Relaxed structures from a DFT study of the reaction AsH2C(CH3)3(g) → AsHC(CH3)3* + H* (dissociative adsorption; AsHC(CH3)3 goes to the In atom and H to the P atom) at the two atoms of one dimer (bare In and bare P) on clean InP(001)-2×4 with mixed dimers

They can include metastable forms and reference structures, such as a clean host or a free molecule. Learned potentials proposed many of the starting structures, and made any amorphous part.

A slab (H24In50P50), relaxed in r2SCAN+rVV10 with the first 56 atoms held:
124
Lattice="16.6476 0 0 0 16.6476 0 0 0 30" pbc="T T F"
H 0.994 0 6
H 3.168 0 6
H 7.33 0 6
H 9.317 0 6
H 11.492 0 6
H 15.654 0 6
H 3.168 4.162 6
H 5.155 4.162 6
H 7.33 4.162 6
H 11.492 4.162 6
H 13.479 4.162 6
H 15.654 4.162 6
H 0.994 8.324 6
H 3.168 8.324 6
H 7.33 8.324 6
H 9.317 8.324 6
H 11.492 8.324 6
H 15.654 8.324 6
H 3.168 12.486 6
H 5.155 12.486 6
H 7.33 12.486 6
H 11.492 12.486 6
H 13.479 12.486 6
H 15.654 12.486 6
P 2.081 0 6.929
P 6.243 0 6.929
P 10.405 0 6.929
P 14.567 0 6.929
P 2.081 4.162 6.929
P 6.243 4.162 6.929
P 10.405 4.162 6.929
P 14.567 4.162 6.929
P 2.081 8.324 6.929
P 6.243 8.324 6.929
P 10.405 8.324 6.929
P 14.567 8.324 6.929
P 2.081 12.486 6.929
P 6.243 12.486 6.929
P 10.405 12.486 6.929
P 14.567 12.486 6.929
In 2.081 2.081 8.4
In 6.243 2.081 8.4
In 10.405 2.081 8.4
In 14.567 2.081 8.4
In 2.081 6.243 8.4
In 6.243 6.243 8.4
In 10.405 6.243 8.4
In 14.567 6.243 8.4
In 2.081 10.405 8.4
In 6.243 10.405 8.4
In 10.405 10.405 8.4
In 14.567 10.405 8.4
In 2.081 14.567 8.4
In 6.243 14.567 8.4
In 10.405 14.567 8.4
In 14.567 14.567 8.4
P 4.173 2.069 9.847
P 12.514 2.066 9.846
P 8.342 6.2 9.833
P 4.173 10.392 9.847
P 12.514 10.39 9.846
P 8.342 14.524 9.833
P 0.022 2.113 9.926
P 8.343 2.149 9.869
P 0.023 6.206 9.944
P 4.173 6.248 9.86
P 12.516 6.255 9.861
P 0.023 10.437 9.926
P 8.343 10.473 9.869
P 0.023 14.529 9.944
P 4.173 14.571 9.86
P 12.515 14.579 9.861
In 8.377 8.318 11.24
In 8.377 16.641 11.24
In 4.223 0.007 11.303
In 12.642 0.011 11.309
In 4.212 4.146 11.328
In 12.507 4.148 11.319
In 4.222 8.331 11.303
In 12.642 8.334 11.309
In 4.212 12.469 11.328
In 12.507 12.472 11.319
In 0.049 0.007 11.418
In 8.41 4.203 11.397
In 0.049 8.331 11.418
In 8.41 12.527 11.397
In 0.09 4.147 11.5
In 0.09 12.471 11.499
P 6.316 8.252 12.712
P 10.49 8.258 12.658
P 6.316 16.575 12.712
P 10.49 16.582 12.658
P 6.313 4.211 12.836
P 6.313 12.534 12.836
P 2.179 0.058 12.929
P 14.559 4.098 12.942
P 10.458 4.212 12.878
P 2.179 8.382 12.93
P 14.559 12.422 12.941
P 10.458 12.536 12.878
P 14.627 0.054 12.99
P 2.206 4.101 13.002
P 14.627 8.377 12.99
P 2.206 12.424 13.002
In 13.566 6.246 13.936
In 3.214 6.267 13.934
In 3.213 14.59 13.934
In 13.566 14.569 13.935
In 3.444 2.048 14.132
In 13.34 2.065 14.132
In 3.445 10.371 14.133
In 13.341 10.388 14.131
In 6.475 2.024 14.167
In 10.305 1.999 14.16
In 6.478 10.347 14.166
In 10.308 10.323 14.16
In 10.748 6.304 14.435
In 10.748 14.628 14.435
In 6.028 6.269 14.451
In 6.027 14.593 14.45
In 8.383 7.445 15.474
In 8.382 15.768 15.474
P 8.392 1.658 15.826
P 8.394 9.982 15.826

A slab (AsC4H35In50P50), relaxed in r2SCAN+rVV10 with the first 56 atoms held:
140
Lattice="16.6476 0 0 0 16.6476 0 0 0 30" pbc="T T F"
H 0.994 0 6
H 3.168 0 6
H 7.33 0 6
H 9.317 0 6
H 11.492 0 6
H 15.654 0 6
H 3.168 4.162 6
H 5.155 4.162 6
H 7.33 4.162 6
H 11.492 4.162 6
H 13.479 4.162 6
H 15.654 4.162 6
H 0.994 8.324 6
H 3.168 8.324 6
H 7.33 8.324 6
H 9.317 8.324 6
H 11.492 8.324 6
H 15.654 8.324 6
H 3.168 12.486 6
H 5.155 12.486 6
H 7.33 12.486 6
H 11.492 12.486 6
H 13.479 12.486 6
H 15.654 12.486 6
P 2.081 0 6.929
P 6.243 0 6.929
P 10.405 0 6.929
P 14.567 0 6.929
P 2.081 4.162 6.929
P 6.243 4.162 6.929
P 10.405 4.162 6.929
P 14.567 4.162 6.929
P 2.081 8.324 6.929
P 6.243 8.324 6.929
P 10.405 8.324 6.929
P 14.567 8.324 6.929
P 2.081 12.486 6.929
P 6.243 12.486 6.929
P 10.405 12.486 6.929
P 14.567 12.486 6.929
In 2.081 2.081 8.4
In 6.243 2.081 8.4
In 10.405 2.081 8.4
In 14.567 2.081 8.4
In 2.081 6.243 8.4
In 6.243 6.243 8.4
In 10.405 6.243 8.4
In 14.567 6.243 8.4
In 2.081 10.405 8.4
In 6.243 10.405 8.4
In 10.405 10.405 8.4
In 14.567 10.405 8.4
In 2.081 14.567 8.4
In 6.243 14.567 8.4
In 10.405 14.567 8.4
In 14.567 14.567 8.4
P 4.174 2.074 9.845
P 12.514 2.064 9.846
P 8.342 6.2 9.835
P 4.177 10.391 9.842
P 12.514 10.39 9.846
P 8.342 14.523 9.835
P 0.021 2.114 9.926
P 8.342 2.151 9.872
P 0.022 6.205 9.946
P 4.174 6.245 9.853
P 12.515 6.255 9.862
P 0.02 10.436 9.925
P 8.344 10.469 9.872
P 0.022 14.53 9.944
P 4.172 14.575 9.859
P 12.515 14.576 9.863
In 8.372 8.315 11.246
In 8.374 16.643 11.241
In 4.223 0.013 11.298
In 12.639 0.009 11.309
In 12.503 4.147 11.318
In 4.21 4.155 11.331
In 4.227 8.322 11.292
In 12.641 8.336 11.308
In 4.213 12.469 11.319
In 12.505 12.469 11.323
In 0.048 0.008 11.416
In 8.4 4.207 11.404
In 0.053 8.331 11.42
In 8.41 12.525 11.399
In 0.092 4.147 11.502
In 0.086 12.47 11.497
P 6.31 8.247 12.718
P 10.491 8.254 12.661
P 6.313 16.578 12.714
P 10.488 16.581 12.661
P 6.303 4.22 12.846
P 6.309 12.534 12.834
P 2.178 0.058 12.925
P 14.554 4.1 12.945
P 10.454 4.213 12.878
P 2.202 8.381 12.893
P 14.559 12.416 12.946
P 10.457 12.531 12.885
P 14.626 0.052 12.99
P 2.216 4.106 12.986
P 14.621 8.368 12.994
P 2.205 12.428 12.993
In 13.526 6.237 13.943
In 3.212 14.592 13.929
In 13.566 14.566 13.935
In 3.429 2.056 14.121
In 13.336 2.062 14.128
In 3.101 6.274 14.09
In 3.428 10.367 14.113
In 13.334 10.384 14.141
In 6.461 2.028 14.168
In 10.298 2.001 14.159
In 6.457 10.347 14.167
In 10.28 10.315 14.161
In 5.936 6.273 14.449
In 10.701 6.305 14.449
In 6.025 14.591 14.447
In 10.748 14.628 14.44
H 16.33 6.235 14.804
H 16.543 9.114 15.44
In 8.306 7.426 15.466
In 8.378 15.767 15.472
P 8.384 1.659 15.826
As 0.831 6.273 15.789
P 8.371 9.971 15.828
H 1.456 9.221 16.271
H 14.729 7.584 16.393
C 0.389 9.027 16.412
H 0.438 5.026 16.549
C 0.151 7.662 17.054
H 16.636 9.805 17.07
C 15.313 7.441 17.306
H 15.105 6.443 17.699
H 14.955 8.171 18.041
H 2.026 7.637 18.166
C 0.954 7.522 18.343
H 0.785 6.556 18.823
H 0.648 8.301 19.048

A slab (AsC4H35In50P50), relaxed in r2SCAN+rVV10 with the first 56 atoms held:
140
Lattice="16.6476 0 0 0 16.6476 0 0 0 30" pbc="T T F"
H 0.994 0 6
H 3.168 0 6
H 7.33 0 6
H 9.317 0 6
H 11.492 0 6
H 15.654 0 6
H 3.168 4.162 6
H 5.155 4.162 6
H 7.33 4.162 6
H 11.492 4.162 6
H 13.479 4.162 6
H 15.654 4.162 6
H 0.994 8.324 6
H 3.168 8.324 6
H 7.33 8.324 6
H 9.317 8.324 6
H 11.492 8.324 6
H 15.654 8.324 6
H 3.168 12.486 6
H 5.155 12.486 6
H 7.33 12.486 6
H 11.492 12.486 6
H 13.479 12.486 6
H 15.654 12.486 6
P 2.081 0 6.929
P 6.243 0 6.929
P 10.405 0 6.929
P 14.567 0 6.929
P 2.081 4.162 6.929
P 6.243 4.162 6.929
P 10.405 4.162 6.929
P 14.567 4.162 6.929
P 2.081 8.324 6.929
P 6.243 8.324 6.929
P 10.405 8.324 6.929
P 14.567 8.324 6.929
P 2.081 12.486 6.929
P 6.243 12.486 6.929
P 10.405 12.486 6.929
P 14.567 12.486 6.929
In 2.081 2.081 8.4
In 6.243 2.081 8.4
In 10.405 2.081 8.4
In 14.567 2.081 8.4
In 2.081 6.243 8.4
In 6.243 6.243 8.4
In 10.405 6.243 8.4
In 14.567 6.243 8.4
In 2.081 10.405 8.4
In 6.243 10.405 8.4
In 10.405 10.405 8.4
In 14.567 10.405 8.4
In 2.081 14.567 8.4
In 6.243 14.567 8.4
In 10.405 14.567 8.4
In 14.567 14.567 8.4
P 4.174 2.072 9.844
P 12.514 2.066 9.848
P 8.342 6.2 9.834
P 4.176 10.392 9.842
P 12.514 10.389 9.847
P 8.342 14.523 9.835
P 0.021 2.115 9.926
P 8.343 2.152 9.872
P 0.022 6.205 9.945
P 4.173 6.245 9.854
P 12.515 6.253 9.86
P 0.021 10.437 9.924
P 8.343 10.469 9.872
P 0.022 14.53 9.944
P 4.172 14.574 9.86
P 12.515 14.577 9.863
In 8.373 8.314 11.245
In 8.374 16.643 11.24
In 4.223 0.012 11.298
In 12.638 0.01 11.309
In 12.505 4.149 11.321
In 4.211 4.152 11.33
In 4.228 8.323 11.293
In 12.64 8.332 11.307
In 4.21 12.468 11.321
In 12.504 12.469 11.322
In 0.047 0.009 11.415
In 8.4 4.207 11.405
In 0.051 8.332 11.418
In 8.409 12.525 11.398
In 0.089 4.147 11.503
In 0.086 12.47 11.497
P 6.31 8.248 12.717
P 10.491 8.252 12.661
P 6.313 16.579 12.713
P 10.487 16.58 12.661
P 6.303 4.221 12.846
P 6.309 12.535 12.834
P 2.178 0.058 12.925
P 10.456 4.213 12.879
P 2.199 8.384 12.892
P 14.559 12.418 12.945
P 10.456 12.53 12.884
P 14.626 0.054 12.99
P 2.214 4.097 12.983
P 14.557 4.106 12.952
P 14.622 8.368 12.989
P 2.201 12.428 13
In 3.213 14.593 13.931
In 13.566 14.568 13.935
In 13.533 6.246 13.951
In 3.432 2.052 14.124
In 13.338 2.065 14.128
In 3.078 6.268 14.075
In 3.437 10.37 14.109
In 13.335 10.384 14.134
In 6.465 2.029 14.167
In 10.302 2 14.16
In 6.464 10.348 14.165
In 10.285 10.314 14.161
In 5.919 6.276 14.446
In 6.026 14.593 14.447
In 10.748 14.626 14.439
In 10.7 6.304 14.451
H 0.699 9.202 15.438
H 16.301 6.006 15.539
In 8.296 7.421 15.463
In 8.38 15.768 15.472
P 8.387 1.659 15.825
P 8.374 9.967 15.827
H 15.742 8.664 15.925
As 1.048 6.304 16.046
C 0.073 8.971 16.303
H 2.734 8.616 16.928
H 16.588 9.89 16.884
H 1.078 5.22 17.098
C 0.691 7.897 17.193
C 2.044 8.35 17.733
H 15.434 7.158 17.947
C 16.39 7.525 18.326
H 2.52 7.58 18.346
H 1.907 9.236 18.361
H 16.188 8.412 18.934
H 0.171 6.762 18.978

A slab (AsC4H35In50P50), relaxed in r2SCAN+rVV10 with the first 56 atoms held:
140
Lattice="16.6476 0 0 0 16.6476 0 0 0 30" pbc="T T F"
H 0.994 0 6
H 3.168 0 6
H 7.33 0 6
H 9.317 0 6
H 11.492 0 6
H 15.654 0 6
H 3.168 4.162 6
H 5.155 4.162 6
H 7.33 4.162 6
H 11.492 4.162 6
H 13.479 4.162 6
H 15.654 4.162 6
H 0.994 8.324 6
H 3.168 8.324 6
H 7.33 8.324 6
H 9.317 8.324 6
H 11.492 8.324 6
H 15.654 8.324 6
H 3.168 12.486 6
H 5.155 12.486 6
H 7.33 12.486 6
H 11.492 12.486 6
H 13.479 12.486 6
H 15.654 12.486 6
P 2.081 0 6.929
P 6.243 0 6.929
P 10.405 0 6.929
P 14.567 0 6.929
P 2.081 4.162 6.929
P 6.243 4.162 6.929
P 10.405 4.162 6.929
P 14.567 4.162 6.929
P 2.081 8.324 6.929
P 6.243 8.324 6.929
P 10.405 8.324 6.929
P 14.567 8.324 6.929
P 2.081 12.486 6.929
P 6.243 12.486 6.929
P 10.405 12.486 6.929
P 14.567 12.486 6.929
In 2.081 2.081 8.4
In 6.243 2.081 8.4
In 10.405 2.081 8.4
In 14.567 2.081 8.4
In 2.081 6.243 8.4
In 6.243 6.243 8.4
In 10.405 6.243 8.4
In 14.567 6.243 8.4
In 2.081 10.405 8.4
In 6.243 10.405 8.4
In 10.405 10.405 8.4
In 14.567 10.405 8.4
In 2.081 14.567 8.4
In 6.243 14.567 8.4
In 10.405 14.567 8.4
In 14.567 14.567 8.4
P 4.173 2.072 9.849
P 12.514 2.069 9.848
P 8.342 6.198 9.832
P 4.17 10.396 9.842
P 12.515 10.388 9.844
P 8.342 14.52 9.833
P 0.023 2.117 9.928
P 8.344 2.145 9.868
P 0.023 6.206 9.946
P 4.172 6.251 9.858
P 12.516 6.258 9.86
P 0.022 10.433 9.927
P 8.344 10.468 9.869
P 0.023 14.529 9.945
P 4.173 14.572 9.861
P 12.515 14.577 9.862
In 8.377 8.312 11.245
In 8.376 16.639 11.237
In 4.223 0.008 11.301
In 12.641 0.011 11.306
In 4.21 4.153 11.328
In 12.508 4.155 11.32
In 4.206 8.336 11.298
In 12.648 8.336 11.31
In 4.212 12.468 11.328
In 12.507 12.467 11.318
In 0.05 0.009 11.415
In 8.41 4.2 11.394
In 0.048 8.328 11.428
In 8.41 12.522 11.397
In 0.092 4.151 11.507
In 0.091 12.469 11.498
P 6.301 8.258 12.69
P 10.497 8.256 12.652
P 6.317 16.574 12.712
P 10.489 16.579 12.657
P 6.316 4.212 12.834
P 6.313 12.522 12.837
P 2.181 0.058 12.931
P 14.556 4.112 12.948
P 10.456 4.214 12.878
P 2.18 8.371 12.937
P 14.56 12.416 12.941
P 10.458 12.523 12.878
P 14.628 0.055 12.99
P 2.212 4.117 13.01
P 14.624 8.369 12.997
P 2.207 12.42 13.003
In 3.213 14.586 13.931
In 13.571 14.566 13.926
In 13.531 6.249 13.959
In 3.26 6.272 13.961
In 3.437 2.056 14.12
In 13.348 2.072 14.12
In 3.448 10.361 14.129
In 13.335 10.38 14.134
In 6.463 2.022 14.165
In 10.32 1.998 14.156
In 6.486 10.33 14.166
In 10.289 10.308 14.161
In 6.104 6.296 14.422
In 10.691 6.319 14.427
In 6.027 14.583 14.442
In 10.757 14.619 14.427
In 8.387 15.751 15.456
In 8.393 7.393 15.666
P 8.395 1.644 15.812
P 8.389 9.971 15.837
H 7.037 4.391 17.171
H 9.571 4.372 17.434
C 6.933 4.329 18.256
As 8.232 6.846 18.409
H 6.862 3.268 18.513
C 9.434 4.286 18.514
H 5.998 4.814 18.545
H 9.403 3.218 18.747
H 10.303 4.72 19.013
C 8.134 4.941 18.972
H 7.038 7.409 19.143
H 9.277 7.36 19.372
C 7.976 4.846 20.484
H 7.931 3.791 20.775
H 7.056 5.325 20.825
H 8.817 5.301 21.009
